Relaxed point defects in InGaO3 (R-3)

Each is one defect in a periodic cell, named by the atoms that it adds and removes. Nearby atoms may have rearranged, and its site needn't be the most stable one. Unless it was free, the lattice is the bulk crystal's, which may come from another functional.

One O vacancy (Ga16In16O47, charge +2), loosely relaxed in r2SCAN:
79
Lattice="-5.2262 -9.0521 0 -10.4524 0 0 -5.2262 -3.0174 -9.4089" pbc="T T T"
In -7.894 -4.545 -9.06
In -10.432 -9.078 -8.979
In -15.643 -9.024 -9.034
In -13.045 -4.526 -9.003
O -17.606 -9.057 -8.266
O -14.645 -10.653 -8.161
O -14.791 -7.311 -8.153
O -9.574 -7.337 -8.165
O -12.018 -6.149 -8.155
O -9.792 -4.631 -8.164
O -7.048 -2.823 -8.179
O -12.357 -9.179 -8.137
O -6.769 -6.07 -8.142
O -14.952 -4.58 -8.102
O -12.205 -2.774 -8.145
O -9.367 -10.728 -7.994
Ga -5.377 -3.032 -7.392
Ga -13.052 -7.553 -7.296
Ga -7.83 -7.464 -7.309
Ga -10.445 -3.015 -7.308
Ga -18.14 -10.349 -6.979
Ga -13.087 -10.554 -6.814
Ga -15.648 -6.028 -6.803
Ga -10.464 -6.034 -6.825
O -16.581 -10.749 -5.962
O -8.495 -8.945 -5.972
O -16.726 -7.412 -5.96
O -8.716 -6.233 -5.959
O -11.179 -4.407 -5.957
O -8.893 -2.911 -5.954
O -11.262 -10.829 -5.943
O -13.751 -8.953 -5.942
O -11.503 -7.433 -5.937
O -13.931 -6.241 -5.926
O -5.797 -4.356 -5.912
In -10.432 -9.057 -5.136
In -15.684 -9.031 -5.091
In -7.827 -4.531 -5.125
In -12.986 -4.681 -4.969
In -13.059 -7.622 -4.277
In -7.841 -7.535 -4.295
In -10.43 -3.018 -4.296
In -5.329 -3.035 -4.164
O -11.995 -9.223 -3.465
O -6.791 -9.155 -3.46
O -9.769 -7.675 -3.474
O -6.95 -5.815 -3.478
O -9.417 -4.663 -3.477
O -4.164 -4.629 -3.467
O -12.406 -3.134 -3.536
O -7.235 -3.131 -3.451
O -9.59 -1.293 -3.456
O -4.312 -1.347 -3.548
O -14.988 -7.648 -3.438
O -12.209 -5.893 -3.391
Ga -10.439 -6.056 -2.596
Ga -5.236 -6.053 -2.575
Ga -7.87 -1.513 -2.568
Ga -2.608 -1.513 -2.62
Ga -15.692 -9.059 -2.11
Ga -10.453 -9.062 -2.127
Ga -13.061 -4.536 -2.062
Ga -7.859 -4.534 -2.111
O -8.72 -9.273 -1.286
O -8.885 -5.935 -1.257
O -6.109 -4.754 -1.259
O -11.313 -4.713 -1.26
O -3.319 -2.922 -1.276
O -11.512 -1.413 -1.257
O -6.269 -1.414 -1.258
O -13.951 -9.266 -1.227
O -11.117 -7.45 -1.247
O -5.895 -7.461 -1.196
O -14.135 -5.932 -1.227
O -8.527 -2.915 -1.227
In -13.043 -7.551 -0.473
In -7.85 -7.55 -0.418
In -10.445 -2.999 -0.39
In -5.247 -3.048 -0.401

One O vacancy (Ga16In16O47, charge +1, atomic moments summing to 0.6 μB), loosely relaxed in r2SCAN:
79
Lattice="-5.2262 -9.0521 0 -10.4524 0 0 -5.2262 -3.0174 -9.4089" pbc="T T T"
In -10.429 -9.079 -8.975
In -15.661 -9.04 -9.031
In -7.879 -4.554 -9.045
In -13.05 -4.531 -9.003
O -14.641 -10.662 -8.161
O -17.609 -9.11 -8.217
O -14.793 -7.328 -8.161
O -9.572 -7.344 -8.159
O -12.014 -6.151 -8.161
O -6.773 -6.109 -8.15
O -9.781 -4.639 -8.166
O -12.188 -2.79 -8.159
O -7.032 -2.826 -8.177
O -12.36 -9.181 -8.142
O -14.971 -4.605 -8.131
O -9.377 -10.736 -8.022
Ga -5.355 -3.048 -7.375
Ga -13.053 -7.551 -7.293
Ga -7.83 -7.5 -7.301
Ga -10.437 -3.027 -7.296
Ga -18.18 -10.438 -6.916
Ga -13.08 -10.555 -6.81
Ga -15.651 -6.046 -6.81
Ga -10.46 -6.033 -6.812
O -16.558 -10.754 -5.954
O -8.508 -8.963 -5.958
O -16.721 -7.432 -5.954
O -11.493 -7.444 -5.952
O -8.707 -6.243 -5.955
O -11.145 -4.411 -5.953
O -11.27 -10.827 -5.95
O -13.74 -8.952 -5.94
O -13.929 -6.241 -5.941
O -5.849 -4.39 -5.938
O -8.882 -2.908 -5.947
In -10.447 -9.062 -5.121
In -15.663 -9.041 -5.081
In -13.108 -4.461 -5.129
In -7.831 -4.531 -5.111
In -13.053 -7.525 -4.296
In -7.842 -7.543 -4.297
In -10.452 -3.034 -4.294
In -5.268 -3.045 -4.224
O -12.017 -9.175 -3.467
O -9.773 -7.658 -3.474
O -12.193 -5.799 -3.471
O -6.954 -5.826 -3.463
O -9.397 -4.649 -3.466
O -12.389 -3.104 -3.476
O -7.183 -3.127 -3.45
O -4.333 -1.323 -3.51
O -6.786 -9.149 -3.449
O -14.978 -7.651 -3.434
O -4.185 -4.646 -3.427
O -9.589 -1.309 -3.449
Ga -5.234 -6.056 -2.564
Ga -10.456 -6.037 -2.611
Ga -7.854 -1.509 -2.585
Ga -2.609 -1.503 -2.602
Ga -15.682 -9.061 -2.106
Ga -10.458 -9.056 -2.129
Ga -13.064 -4.532 -2.113
Ga -7.85 -4.533 -2.107
O -8.722 -9.265 -1.272
O -11.135 -7.441 -1.263
O -8.89 -5.935 -1.253
O -11.323 -4.727 -1.256
O -3.316 -2.922 -1.261
O -6.272 -1.409 -1.258
O -13.947 -9.272 -1.225
O -5.893 -7.462 -1.197
O -14.12 -5.937 -1.224
O -6.115 -4.763 -1.234
O -8.524 -2.916 -1.236
O -11.509 -1.402 -1.238
In -13.051 -7.556 -0.448
In -7.847 -7.546 -0.414
In -10.448 -3.012 -0.403
In -5.241 -3.046 -0.405

One Ga vacancy (Ga15In16O48, charge -3), loosely relaxed in r2SCAN:
79
Lattice="-5.2262 -9.0521 0 -10.4524 0 0 -5.2262 -3.0174 -9.4089" pbc="T T T"
In -15.68 -9.052 -9.006
In -10.448 -9.121 -8.96
In -13.127 -4.495 -8.96
In -7.785 -4.488 -8.961
O -9.246 -10.59 -8.244
O -12.382 -9.11 -8.175
O -9.592 -7.344 -8.157
O -6.83 -6.169 -8.176
O -12.019 -6.126 -8.156
O -15.002 -4.805 -8.244
O -9.751 -4.638 -8.156
O -12.148 -2.829 -8.175
O -7.111 -2.714 -8.244
O -14.683 -10.641 -8.148
O -17.555 -9.123 -8.146
O -14.802 -7.394 -8.147
Ga -7.838 -7.557 -7.298
Ga -13.079 -7.539 -7.298
Ga -10.44 -3.008 -7.298
Ga -18.365 -10.606 -6.851
Ga -12.989 -10.605 -6.852
Ga -15.681 -5.947 -6.851
Ga -10.454 -6.035 -6.829
O -16.556 -10.774 -5.954
O -13.745 -8.951 -5.954
O -16.73 -7.429 -5.953
O -8.525 -8.939 -5.95
O -11.504 -7.411 -5.939
O -13.932 -6.25 -5.948
O -8.735 -6.259 -5.939
O -11.117 -4.433 -5.94
O -8.898 -2.914 -5.948
O -11.438 -10.641 -5.814
O -5.971 -4.583 -5.814
O -13.946 -2.876 -5.811
In -15.677 -9.053 -5.158
In -10.443 -9.024 -5.089
In -13.045 -4.545 -5.089
In -7.868 -4.535 -5.089
In -5.224 -3.017 -4.589
In -13.084 -7.556 -4.313
In -7.821 -7.552 -4.314
In -10.456 -2.995 -4.313
O -6.789 -9.178 -3.474
O -15.009 -7.639 -3.472
O -9.755 -7.636 -3.462
O -12.188 -5.84 -3.463
O -9.418 -4.629 -3.462
O -4.184 -4.598 -3.461
O -7.117 -3.134 -3.461
O -9.562 -1.289 -3.473
O -4.381 -1.322 -3.46
O -12.031 -9.12 -3.397
O -6.991 -5.858 -3.397
O -12.336 -3.128 -3.395
Ga -10.452 -6.034 -2.591
Ga -5.215 -6.003 -2.591
Ga -7.816 -1.534 -2.591
Ga -2.646 -1.515 -2.592
Ga -15.68 -9.053 -2.111
Ga -10.464 -9.076 -2.118
Ga -13.084 -4.504 -2.118
Ga -7.813 -4.522 -2.118
O -13.936 -9.27 -1.27
O -8.735 -9.258 -1.278
O -11.138 -7.439 -1.258
O -5.909 -7.433 -1.271
O -14.101 -5.911 -1.278
O -8.89 -5.925 -1.257
O -11.329 -4.737 -1.257
O -8.519 -2.934 -1.278
O -11.512 -1.401 -1.27
O -6.095 -4.744 -1.219
O -3.297 -2.904 -1.22
O -6.286 -1.402 -1.219
In -13.06 -7.531 -0.405
In -7.853 -7.547 -0.404
In -10.445 -3.029 -0.406
In -5.227 -3.018 -0.394

One Ga vacancy (Ga15In16O48, charge -2, atomic moments summing to 0.9 μB), loosely relaxed in r2SCAN:
79
Lattice="-5.2262 -9.0521 0 -10.4524 0 0 -5.2262 -3.0174 -9.4089" pbc="T T T"
In -15.684 -9.053 -9.017
In -10.474 -9.074 -8.993
In -13.101 -4.508 -8.972
In -7.794 -4.501 -8.971
O -14.677 -10.644 -8.155
O -9.236 -10.545 -8.217
O -17.599 -9.152 -8.161
O -12.391 -9.113 -8.175
O -9.59 -7.344 -8.163
O -6.823 -6.173 -8.174
O -12.013 -6.134 -8.162
O -14.98 -4.815 -8.232
O -9.753 -4.638 -8.16
O -12.16 -2.814 -8.172
O -7.125 -2.71 -8.236
O -14.815 -7.382 -8.149
Ga -13.077 -7.534 -7.294
Ga -7.85 -7.549 -7.289
Ga -10.438 -3.015 -7.297
Ga -18.321 -10.611 -6.795
Ga -13.001 -10.585 -6.829
Ga -15.69 -5.966 -6.83
Ga -10.457 -6.035 -6.826
O -16.538 -10.768 -5.952
O -13.753 -8.945 -5.959
O -8.52 -8.944 -5.952
O -16.734 -7.446 -5.961
O -8.898 -2.91 -5.952
O -11.504 -7.413 -5.942
O -13.936 -6.254 -5.948
O -8.736 -6.259 -5.941
O -11.121 -4.428 -5.946
O -11.428 -10.644 -5.827
O -5.967 -4.575 -5.825
O -13.957 -2.882 -5.819
In -15.672 -9.048 -5.131
In -10.444 -9.026 -5.09
In -13.047 -4.551 -5.089
In -7.867 -4.533 -5.094
In -5.23 -3.015 -4.574
In -13.079 -7.553 -4.312
In -7.824 -7.551 -4.31
In -10.45 -3.001 -4.309
O -6.79 -9.176 -3.467
O -15.003 -7.641 -3.463
O -9.756 -7.639 -3.462
O -12.188 -5.84 -3.458
O -9.414 -4.633 -3.464
O -4.18 -4.601 -3.459
O -7.122 -3.133 -3.463
O -9.565 -1.291 -3.464
O -4.377 -1.322 -3.462
O -12.033 -9.12 -3.397
O -6.988 -5.859 -3.403
O -12.336 -3.128 -3.4
Ga -10.45 -6.034 -2.6
Ga -5.216 -6.005 -2.601
Ga -7.817 -1.533 -2.596
Ga -2.643 -1.518 -2.596
Ga -15.684 -9.054 -2.111
Ga -10.457 -9.079 -2.126
Ga -13.084 -4.509 -2.121
Ga -7.816 -4.519 -2.125
O -13.946 -9.273 -1.253
O -8.73 -9.262 -1.272
O -11.125 -7.441 -1.257
O -5.904 -7.431 -1.255
O -14.104 -5.921 -1.265
O -8.893 -5.918 -1.253
O -11.333 -4.745 -1.25
O -8.519 -2.931 -1.274
O -11.512 -1.398 -1.258
O -6.093 -4.736 -1.231
O -3.292 -2.908 -1.223
O -6.287 -1.396 -1.221
In -13.047 -7.552 -0.446
In -7.856 -7.541 -0.42
In -10.448 -3.029 -0.418
In -5.222 -3.01 -0.407

One In vacancy (Ga16In15O48, charge -3), relaxed in r2SCAN:
79
Lattice="-5.2262 -9.0521 0 -10.4524 0 0 -5.2262 -3.0174 -9.4089" pbc="T T T"
In -15.678 -9.053 -9.02
In -10.448 -9.045 -8.982
In -13.06 -4.535 -8.983
In -7.848 -4.527 -8.983
O -14.645 -10.671 -8.163
O -9.407 -10.665 -8.21
O -17.597 -9.142 -8.162
O -12.41 -9.138 -8.215
O -14.794 -7.349 -8.164
O -9.572 -7.313 -8.154
O -11.998 -6.159 -8.154
O -6.79 -6.181 -8.217
O -14.984 -4.629 -8.209
O -9.787 -4.638 -8.153
O -12.159 -2.791 -8.215
O -6.965 -2.816 -8.21
Ga -13.039 -7.545 -7.287
Ga -7.85 -7.521 -7.287
Ga -10.465 -3.04 -7.287
Ga -5.224 -3.018 -7.168
Ga -13.101 -10.561 -6.86
Ga -18.273 -10.53 -6.859
Ga -15.662 -6.069 -6.862
Ga -10.453 -6.036 -6.758
O -11.423 -10.778 -6.072
O -5.859 -4.506 -6.074
O -14.072 -2.822 -6.07
O -16.541 -10.759 -5.969
O -13.769 -8.946 -5.97
O -8.544 -8.927 -5.965
O -16.722 -7.454 -5.97
O -13.912 -6.239 -5.965
O -11.252 -4.426 -5.951
O -8.897 -2.939 -5.965
O -11.443 -7.534 -5.949
O -8.659 -6.146 -5.949
In -15.678 -9.054 -5.086
In -10.432 -9.334 -5.034
In -13.319 -4.403 -5.033
In -7.603 -4.372 -5.034
In -12.999 -7.517 -4.34
In -7.897 -7.5 -4.339
In -10.462 -3.091 -4.34
O -6.802 -9.116 -3.473
O -14.946 -7.66 -3.472
O -9.779 -7.627 -3.455
O -12.165 -5.825 -3.455
O -9.414 -4.659 -3.456
O -9.61 -1.335 -3.473
O -12.038 -9.165 -3.447
O -6.95 -5.845 -3.446
O -4.126 -4.682 -3.368
O -12.37 -3.102 -3.445
O -7.219 -3.145 -3.368
O -4.336 -1.234 -3.369
Ga -10.452 -6.036 -2.606
Ga -5.202 -6.01 -2.616
Ga -7.827 -1.544 -2.618
Ga -2.646 -1.502 -2.618
Ga -15.678 -9.054 -2.134
Ga -10.428 -9.07 -2.121
Ga -13.093 -4.542 -2.12
Ga -7.838 -4.499 -2.12
O -13.946 -9.282 -1.273
O -5.892 -7.438 -1.274
O -11.514 -1.386 -1.273
O -8.714 -9.249 -1.18
O -11.135 -7.446 -1.244
O -14.102 -5.934 -1.178
O -8.885 -5.923 -1.242
O -6.11 -4.76 -1.206
O -11.333 -4.737 -1.243
O -8.536 -2.922 -1.181
O -3.274 -2.912 -1.207
O -6.289 -1.383 -1.207
In -5.224 -3.02 -0.452
In -13.073 -7.572 -0.424
In -7.811 -7.54 -0.424
In -10.47 -2.998 -0.425

One In vacancy (Ga16In15O48, charge -2, atomic moments summing to 0.9 μB), loosely relaxed in r2SCAN:
79
Lattice="-5.2262 -9.0521 0 -10.4524 0 0 -5.2262 -3.0174 -9.4089" pbc="T T T"
In -15.68 -9.053 -9.012
In -10.452 -9.046 -8.982
In -13.057 -4.531 -8.979
In -7.847 -4.534 -8.982
O -14.644 -10.678 -8.167
O -9.414 -10.667 -8.201
O -17.602 -9.141 -8.166
O -12.409 -9.143 -8.21
O -14.79 -7.344 -8.174
O -9.574 -7.315 -8.158
O -12 -6.16 -8.161
O -6.787 -6.181 -8.215
O -14.981 -4.623 -8.207
O -9.785 -4.636 -8.158
O -12.165 -2.789 -8.208
O -6.964 -2.823 -8.204
Ga -13.04 -7.548 -7.294
Ga -7.849 -7.522 -7.293
Ga -10.468 -3.04 -7.292
Ga -5.227 -3.018 -7.166
Ga -13.102 -10.564 -6.855
Ga -18.277 -10.529 -6.852
Ga -15.659 -6.067 -6.86
Ga -10.453 -6.035 -6.77
O -5.847 -4.51 -6.057
O -16.539 -10.757 -5.969
O -11.435 -10.791 -6.044
O -13.771 -8.945 -5.97
O -8.548 -8.923 -5.962
O -16.723 -7.455 -5.972
O -11.444 -7.526 -5.953
O -13.907 -6.243 -5.967
O -8.666 -6.152 -5.951
O -11.25 -4.43 -5.951
O -8.9 -2.942 -5.961
O -14.083 -2.806 -6.043
In -10.453 -9.308 -5.064
In -15.678 -9.053 -5.087
In -13.301 -4.401 -5.055
In -7.613 -4.402 -5.07
In -13.011 -7.517 -4.34
In -7.883 -7.507 -4.341
In -10.466 -3.08 -4.343
O -6.807 -9.128 -3.467
O -14.951 -7.66 -3.466
O -9.781 -7.642 -3.462
O -12.166 -5.811 -3.466
O -9.378 -4.647 -3.464
O -9.603 -1.337 -3.465
O -12.036 -9.153 -3.441
O -6.955 -5.842 -3.443
O -4.127 -4.7 -3.382
O -12.365 -3.107 -3.444
O -7.208 -3.126 -3.383
O -4.335 -1.228 -3.383
Ga -10.447 -6.034 -2.596
Ga -5.211 -6.025 -2.602
Ga -7.836 -1.508 -2.595
Ga -2.627 -1.513 -2.601
Ga -15.68 -9.053 -2.127
Ga -10.454 -9.058 -2.102
Ga -13.076 -4.53 -2.112
Ga -7.823 -4.532 -2.097
O -13.95 -9.277 -1.261
O -5.896 -7.44 -1.267
O -11.318 -4.732 -1.252
O -11.514 -1.387 -1.268
O -8.72 -9.253 -1.204
O -11.144 -7.436 -1.246
O -14.099 -5.93 -1.197
O -8.888 -5.936 -1.246
O -6.103 -4.757 -1.211
O -8.528 -2.929 -1.215
O -3.281 -2.912 -1.217
O -6.292 -1.384 -1.212
In -13.079 -7.564 -0.413
In -7.812 -7.55 -0.416
In -10.46 -2.994 -0.421
In -5.223 -3.018 -0.441

One interstitial O atom (Ga16In16O49, charge -2), loosely relaxed in r2SCAN:
81
Lattice="-5.2262 -9.0521 0 -10.4524 0 0 -5.2262 -3.0174 -9.4089" pbc="T T T"
In -15.684 -9.076 -9.064
In -10.457 -9.088 -9.024
In -7.796 -4.588 -9.032
In -13.029 -4.505 -8.869
O -14.633 -10.678 -8.178
O -9.416 -10.703 -8.181
O -17.601 -9.218 -8.154
O -12.37 -9.188 -8.164
O -14.752 -7.369 -8.225
O -9.563 -7.39 -8.245
O -6.711 -6.185 -8.242
O -14.99 -4.638 -8.161
O -6.967 -2.838 -8.177
O -12.174 -2.747 -8.226
O -11.96 -6.178 -8.123
O -9.711 -4.635 -8.138
Ga -7.804 -7.586 -7.426
Ga -13.036 -7.554 -7.306
Ga -10.459 -3.018 -7.31
Ga -5.23 -3.046 -7.306
Ga -15.668 -6.075 -6.896
Ga -18.299 -10.587 -6.825
Ga -13.077 -10.581 -6.832
Ga -10.404 -5.985 -6.66
O -8.539 -6.35 -6.19
O -11.368 -4.359 -6.194
O -11.352 -10.8 -5.951
O -13.736 -8.965 -5.964
O -8.543 -9.001 -5.969
O -16.667 -7.497 -6
O -13.945 -6.271 -5.973
O -5.932 -4.461 -5.968
O -14.149 -2.922 -5.963
O -8.898 -2.918 -5.969
O -16.564 -10.8 -5.944
O -11.48 -7.447 -5.922
In -7.866 -4.589 -5.158
In -15.668 -9.11 -5.112
In -10.45 -9.091 -5.104
In -13.119 -4.538 -5.09
O -9.782 -5.23 -4.482
In -7.848 -7.556 -4.395
In -13.081 -7.569 -4.302
In -10.42 -3.143 -4.281
In -5.299 -3.043 -4.302
O -12.028 -9.184 -3.471
O -6.811 -9.172 -3.483
O -9.739 -7.726 -3.462
O -15.024 -7.647 -3.486
O -7.047 -5.827 -3.466
O -4.245 -4.652 -3.469
O -12.414 -3.156 -3.473
O -7.237 -3.144 -3.451
O -9.572 -1.301 -3.468
O -4.366 -1.35 -3.483
O -12.264 -5.832 -3.439
Ga -10.398 -5.914 -2.753
Ga -5.296 -6.053 -2.61
Ga -2.619 -1.537 -2.623
O -9.73 -4.008 -2.472
Ga -7.836 -1.494 -2.521
Ga -15.682 -9.075 -2.141
Ga -10.422 -9.04 -2.122
Ga -13.124 -4.555 -2.086
Ga -7.875 -4.452 -2.015
O -8.684 -9.301 -1.261
O -13.954 -9.236 -1.26
O -5.941 -7.471 -1.274
O -11.125 -7.443 -1.296
O -14.191 -5.977 -1.281
O -8.869 -5.981 -1.274
O -6.121 -4.746 -1.253
O -3.342 -2.922 -1.266
O -11.488 -1.439 -1.279
O -6.198 -1.353 -1.235
O -11.578 -4.846 -1.044
O -8.279 -2.784 -1.024
In -10.378 -3.115 -0.594
In -13.045 -7.533 -0.458
In -7.846 -7.584 -0.418
In -5.251 -3.019 -0.352

One interstitial O atom (Ga16In16O49, charge -1, atomic moments summing to 0.9 μB), loosely relaxed in r2SCAN:
81
Lattice="-5.2262 -9.0521 0 -10.4524 0 0 -5.2262 -3.0174 -9.4089" pbc="T T T"
In -15.695 -9.09 -9.009
In -10.461 -9.083 -9.023
In -7.8 -4.579 -9.046
In -13.051 -4.505 -8.93
O -14.629 -10.695 -8.177
O -9.412 -10.698 -8.179
O -12.383 -9.182 -8.175
O -14.782 -7.367 -8.214
O -9.581 -7.369 -8.216
O -11.988 -6.169 -8.151
O -6.751 -6.19 -8.227
O -15.005 -4.645 -8.188
O -9.733 -4.639 -8.188
O -12.18 -2.779 -8.199
O -6.971 -2.838 -8.179
O -17.616 -9.197 -8.149
Ga -7.828 -7.57 -7.36
Ga -13.058 -7.559 -7.312
Ga -10.456 -3.039 -7.324
Ga -5.232 -3.045 -7.319
Ga -15.674 -6.065 -6.892
Ga -18.299 -10.58 -6.824
Ga -13.077 -10.582 -6.834
Ga -10.444 -6.042 -6.827
O -8.65 -6.295 -6.1
O -11.243 -4.41 -6.095
O -16.556 -10.786 -5.958
O -11.345 -10.798 -5.962
O -13.76 -8.967 -5.976
O -8.542 -8.977 -5.964
O -16.716 -7.454 -5.981
O -11.494 -7.453 -5.951
O -13.948 -6.269 -5.981
O -5.905 -4.456 -5.975
O -14.127 -2.933 -5.975
O -8.897 -2.932 -5.968
In -7.82 -4.563 -5.166
In -15.692 -9.07 -5.113
In -10.459 -9.082 -5.107
In -13.088 -4.554 -5.107
In -13.08 -7.575 -4.313
In -7.878 -7.537 -4.339
In -10.442 -3.07 -4.327
In -5.258 -3.041 -4.314
O -9.652 -5.191 -4.206
O -12.032 -9.193 -3.478
O -6.813 -9.163 -3.48
O -15.017 -7.644 -3.484
O -7.019 -5.816 -3.451
O -4.221 -4.657 -3.473
O -12.406 -3.157 -3.49
O -7.2 -3.146 -3.464
O -9.569 -1.277 -3.486
O -4.358 -1.347 -3.485
O -9.772 -7.726 -3.449
O -12.253 -5.853 -3.441
Ga -5.267 -6.056 -2.605
Ga -10.465 -6.003 -2.612
O -9.669 -3.958 -2.575
Ga -7.847 -1.511 -2.554
Ga -2.612 -1.539 -2.628
Ga -15.68 -9.072 -2.138
Ga -10.431 -9.065 -2.128
Ga -13.111 -4.558 -2.11
Ga -7.84 -4.481 -2.044
O -8.69 -9.303 -1.264
O -13.948 -9.244 -1.259
O -11.127 -7.469 -1.259
O -5.937 -7.469 -1.267
O -14.17 -5.963 -1.265
O -8.889 -5.963 -1.275
O -3.325 -2.935 -1.278
O -11.485 -1.449 -1.289
O -6.105 -4.75 -1.248
O -6.231 -1.37 -1.25
O -11.499 -4.862 -1.109
O -8.325 -2.825 -1.056
In -10.392 -3.111 -0.567
In -7.853 -7.58 -0.425
In -13.057 -7.535 -0.439
In -5.244 -3.016 -0.407

One interstitial Ga atom (Ga17In16O48, charge +3), relaxed in r2SCAN:
81
Lattice="-5.2262 -9.0521 0 -10.4524 0 0 -5.2262 -3.0174 -9.4089" pbc="T T T"
In -15.674 -9.043 -9.025
In -13.065 -4.494 -9.024
In -7.857 -4.51 -9.024
In -10.457 -9.035 -8.824
O -14.747 -7.304 -8.25
O -6.815 -6.186 -8.25
O -15.037 -4.565 -8.249
O -14.631 -10.641 -8.146
O -9.37 -10.645 -8.126
O -12.395 -9.169 -8.126
O -17.573 -9.116 -8.113
O -9.605 -7.288 -8.126
O -12.056 -6.103 -8.114
O -9.763 -4.616 -8.145
O -12.201 -2.792 -8.146
O -6.966 -2.83 -8.115
Ga -13.056 -7.55 -7.308
Ga -7.874 -7.525 -7.306
Ga -10.454 -2.998 -7.301
Ga -5.213 -2.976 -7.306
Ga -15.685 -6.018 -7.188
Ga -18.289 -10.551 -6.798
Ga -13.077 -10.542 -6.799
Ga -10.453 -6.007 -6.799
O -16.587 -10.795 -5.923
O -11.324 -10.783 -5.946
O -13.756 -8.887 -5.936
O -8.505 -8.909 -5.946
O -11.537 -7.405 -5.946
O -16.577 -7.327 -5.881
O -8.68 -6.246 -5.935
O -14.097 -6.135 -5.881
O -5.919 -4.581 -5.884
O -11.088 -4.407 -5.924
O -14.155 -2.913 -5.934
O -8.915 -2.839 -5.923
In -15.679 -9.109 -5.131
In -10.455 -9.033 -5.13
In -13.001 -4.469 -5.132
In -7.91 -4.469 -5.133
Ga -5.232 -6.015 -4.699
In -13.003 -7.562 -4.265
In -7.91 -7.563 -4.265
In -10.457 -2.997 -4.267
In -5.231 -2.92 -4.266
O -11.996 -9.191 -3.474
O -6.756 -9.119 -3.462
O -9.824 -7.624 -3.473
O -14.994 -7.451 -3.516
O -6.816 -5.896 -3.515
O -12.233 -5.785 -3.462
O -4.337 -4.705 -3.517
O -9.376 -4.626 -3.453
O -12.407 -3.123 -3.45
O -7.155 -3.146 -3.462
O -9.586 -1.248 -3.451
O -4.323 -1.236 -3.474
Ga -10.46 -6.025 -2.599
Ga -7.831 -1.491 -2.598
Ga -2.621 -1.482 -2.598
Ga -5.227 -6.015 -2.21
Ga -15.697 -9.058 -2.09
Ga -10.455 -9.034 -2.095
Ga -13.039 -4.509 -2.09
Ga -7.856 -4.484 -2.092
O -13.944 -9.203 -1.282
O -11.149 -7.416 -1.252
O -8.856 -5.929 -1.284
O -11.308 -4.744 -1.27
O -8.516 -2.864 -1.272
O -3.339 -2.916 -1.284
O -11.541 -1.387 -1.27
O -8.71 -9.239 -1.25
O -6.279 -1.39 -1.25
O -5.875 -7.468 -1.15
O -14.097 -5.848 -1.148
O -6.165 -4.729 -1.148
In -10.455 -2.998 -0.574
In -13.055 -7.522 -0.373
In -7.846 -7.537 -0.372
In -5.238 -2.989 -0.373

One interstitial In atom (Ga16In17O48, charge +3), loosely relaxed in r2SCAN:
81
Lattice="-5.2262 -9.0521 0 -10.4524 0 0 -5.2262 -3.0174 -9.4089" pbc="T T T"
In -10.457 -9.062 -9.036
In -13.069 -4.519 -9.037
In -7.828 -4.528 -9.037
In -15.679 -9.055 -8.771
O -9.504 -7.32 -8.301
O -12.038 -6.216 -8.303
O -9.813 -4.576 -8.302
O -14.602 -10.686 -8.117
O -9.415 -10.649 -8.143
O -17.63 -9.173 -8.116
O -12.353 -9.164 -8.13
O -14.804 -7.307 -8.118
O -6.796 -6.12 -8.13
O -14.965 -4.631 -8.143
O -12.207 -2.828 -8.131
O -6.976 -2.832 -8.144
Ga -13.065 -7.558 -7.313
Ga -7.827 -7.538 -7.311
Ga -10.454 -6.037 -7.272
Ga -10.462 -3.015 -7.312
Ga -5.225 -3.019 -7.312
Ga -13.075 -10.586 -6.806
Ga -18.307 -10.545 -6.805
Ga -15.653 -6.033 -6.805
O -16.553 -10.793 -5.954
O -13.734 -8.942 -5.956
O -16.742 -7.427 -5.954
O -11.378 -7.438 -6.003
O -8.772 -6.141 -6.001
O -11.2 -4.534 -6.005
O -11.381 -10.844 -5.924
O -8.535 -8.889 -5.926
O -13.879 -6.269 -5.926
O -5.823 -4.436 -5.925
O -8.937 -2.953 -5.925
O -14.149 -2.83 -5.923
In -10.455 -9.173 -5.146
In -15.676 -9.056 -5.149
In -13.163 -4.466 -5.146
In -7.732 -4.474 -5.147
In -10.451 -6.039 -4.705
In -13.169 -7.6 -4.263
In -7.738 -7.608 -4.262
In -5.226 -3.019 -4.26
In -10.446 -2.901 -4.261
O -6.752 -9.245 -3.486
O -11.965 -9.121 -3.484
O -15.079 -7.638 -3.484
O -7.022 -5.805 -3.483
O -4.159 -4.647 -3.455
O -12.366 -3.185 -3.483
O -7.168 -3.132 -3.453
O -4.348 -1.282 -3.454
O -9.521 -1.231 -3.485
O -9.702 -7.543 -3.405
O -12.13 -5.933 -3.408
O -9.527 -4.638 -3.405
Ga -5.248 -6.041 -2.603
Ga -7.827 -1.487 -2.603
Ga -2.595 -1.529 -2.603
Ga -15.676 -9.054 -2.097
Ga -10.439 -9.057 -2.098
Ga -10.449 -6.033 -2.137
Ga -13.076 -4.535 -2.098
Ga -7.836 -4.516 -2.095
O -13.926 -9.241 -1.265
O -8.694 -9.245 -1.278
O -5.936 -7.442 -1.266
O -14.106 -5.953 -1.278
O -6.097 -4.767 -1.291
O -8.548 -2.91 -1.279
O -3.272 -2.901 -1.293
O -11.487 -1.424 -1.265
O -6.299 -1.386 -1.291
O -11.088 -7.495 -1.109
O -8.863 -5.857 -1.107
O -11.399 -4.752 -1.107
In -5.223 -3.018 -0.639
In -7.833 -7.554 -0.372
In -13.073 -7.545 -0.373
In -10.445 -3.011 -0.373
